Orthorhombic HfSc2Ga4 from first principles

This crystal was derived from HfTi2B4 (Immm; itself a constructed crystal) by replacing B by Ga, then replacing Ti by Sc.

The geometry is from PBEsol (420 eV cutoff) under symmetry constraints. Values from the machine-learned potential SevenNet-0 follow a separate relaxation.

Computing times, on virtual CPUs of a shared AMD EPYC server
Method | k-points | One run
PBEsol | 12×12×12 | 1.8 min on 1 CPU
SevenNet-0 | n/a | under 1 s on 1 CPU
One run is the wall time to compute the 7-atom cell from scratch, at fixed geometry with those k-points, plus any analysis of its bands, orbitals and charges, which differs between methods.

The density of states is a broadened average over interpolated bands, and can be 20% or more from the value at the Fermi level itself.

The crystal is orthorhombic (Immm). Its primitive cell in POSCAR format:
HfSc2Ga4
1.0
-4.1379 0 0
0 3.3392 0
2.0689 -1.6696 -9.0316
Ga Sc Hf
4 2 1
Direct
0.5672 0.5672 0.1344
0.4328 0.4328 0.8656
0.1467 0.6467 0.2934
0.8533 0.3533 0.7066
0.3046 0.8046 0.6092
0.6954 0.1954 0.3908
0 0 0

Formation energy (eV/atom): PBEsol gives −0.542, SevenNet-0 gives −0.541
Volume per atom (Å³): PBEsol gives 17.83, SevenNet-0 gives 18.86
Bulk modulus (GPa): SevenNet-0 gives 100
Density of states at E_F (states/eV per atom): PBEsol gives 0.82

It has no band gap in PBEsol. r2SCAN in a DFT program has no result, as it relaxes the crystal to another structure. The hybrid HSE06 in a DFT program has no result, as its relaxation didn't settle in 14 steps.

At 0 K, SevenNet-0 finds it unstable, with imaginary vibration in a supercell of 28 atoms (down to 50i cm⁻¹).